Relaxed crystal structures

RuSe2 (P21/m), relaxed in r2SCAN:
{"group": "P2_1/m", "cell": {"a": 5.784, "b": 3.58, "c": 6.221, "beta": 89.44}, "sites": [["Ru", "2e", 0.1985, 0.25, -0.0015], ["Se", "2e", 0.9008, 0.25, 0.2627], ["Se", "2e", 0.5912, 0.25, 0.7999]]}

RuSe2 (I-42d), relaxed in r2SCAN:
{"group": "I-42d", "cell": {"a": 5.333, "c": 10.726}, "sites": [["Ru", "4a", 0, 0, 0], ["Se", "8d", 0.2509, 0.25, 0.125]]}

BiRuI (P21/m), relaxed in r2SCAN:
{"group": "P2_1/m", "cell": {"a": 6.278, "b": 3.88, "c": 6.864, "beta": 92.29}, "sites": [["Ru", "2e", 0.192, 0.25, 0.0013], ["Bi", "2e", 0.9067, 0.25, 0.2702], ["I", "2e", 0.5835, 0.25, 0.7895]]}

SnRu2Se2I4 (C2/m), relaxed in r2SCAN:
{"group": "C2/m", "cell": {"a": 6.982, "b": 11.867, "c": 6.567, "beta": 98.7}, "sites": [["Sn", "2a", 0, 0, 0], ["Ru", "4h", 0, 0.3473, 0.5], ["Se", "4i", 0.3679, 0, 0.2853], ["I", "8j", 0.7837, 0.1801, 0.2649]]}

SnRu2Se2Cl4 (C2/m), relaxed in r2SCAN:
{"group": "C2/m", "cell": {"a": 6.351, "b": 11.408, "c": 5.677, "beta": 88.22}, "sites": [["Sn", "2a", 0, 0, 0], ["Ru", "4h", 0, 0.3416, 0.5], ["Se", "4i", 0.3831, 0, 0.2636], ["Cl", "8j", 0.8181, 0.1836, 0.2669]]}

SnRu2O2Cl4 (C2/m), relaxed in r2SCAN:
{"group": "C2/m", "cell": {"a": 6.14, "b": 9.48, "c": 6.169, "beta": 106.81}, "sites": [["Sn", "2a", 0, 0, 0], ["Ru", "4h", 0, 0.3551, 0.5], ["O", "4i", 0.3133, 0, 0.3057], ["Cl", "8j", 0.7538, 0.1745, 0.2675]]}

RuS2 (I-4m2), relaxed in r2SCAN:
{"group": "I-4m2", "cell": {"a": 7.04, "c": 8.526}, "sites": [["Ru", "8i", 0.2357, 0, 0.0973], ["S", "8i", 0.2239, 0, 0.8344], ["S", "8i", 0.2861, 0, 0.3849]]}
